Relaxed structures from a DFT study of the gas-phase protolysis Pt(MeCp)(CH3)3 + HI → Pt(CH3)3I + MeCpH; MeCpH: 1-methylcyclopentadiene

They can include metastable forms and fragments. Learned potentials proposed many of the starting structures.

A free molecule (3 C, 9 H, 1 I and 1 Pt atoms, singlet), relaxed in ωB97X-D3(BJ):
14
pbc="F F F"
Pt 0.482 0.313 0.808
C -0.71 1.398 -0.385
H -1.015 0.861 -1.293
H -1.584 1.677 0.219
H -0.13 2.296 -0.652
C -0.693 -1.304 0.652
H -1.565 -1.118 1.294
H -0.101 -2.144 1.051
H -1.001 -1.514 -0.38
C 1.362 -0.338 -0.908
H 0.673 -0.65 -1.707
H 2.008 -1.193 -0.645
H 1.994 0.483 -1.288
I 0.28 1.232 3.234

The products' complex (9 C, 17 H, 1 I and 1 Pt atoms, singlet), relaxed in ωB97X-D3(BJ):
28
pbc="F F F"
Pt -0.805 1.34 0.386
C -1.518 -0.269 -0.656
H -2.013 0.015 -1.596
H -2.265 -0.767 -0.011
H -0.709 -0.976 -0.893
C -2.448 2.369 -0.19
H -3.173 2.248 0.632
H -2.215 3.436 -0.295
H -2.881 1.979 -1.122
C 0.031 1.829 -1.392
H -0.735 2.121 -2.121
H 0.601 0.971 -1.771
H 0.689 2.679 -1.168
C 1.536 -3.105 -0.504
H 0.565 -3.427 -0.918
H 2.254 -3.023 -1.333
H 1.877 -3.904 0.174
C 1.397 -1.806 0.226
C 1.997 -0.625 -0.05
H 2.709 -0.443 -0.857
C 1.545 0.394 0.909
H 1.966 1.396 1.013
C 0.626 -0.166 1.759
H 0.274 0.29 2.687
C 0.509 -1.634 1.434
H 0.908 -2.219 2.284
I -0.201 3.284 2.107
H -0.52 -1.989 1.268
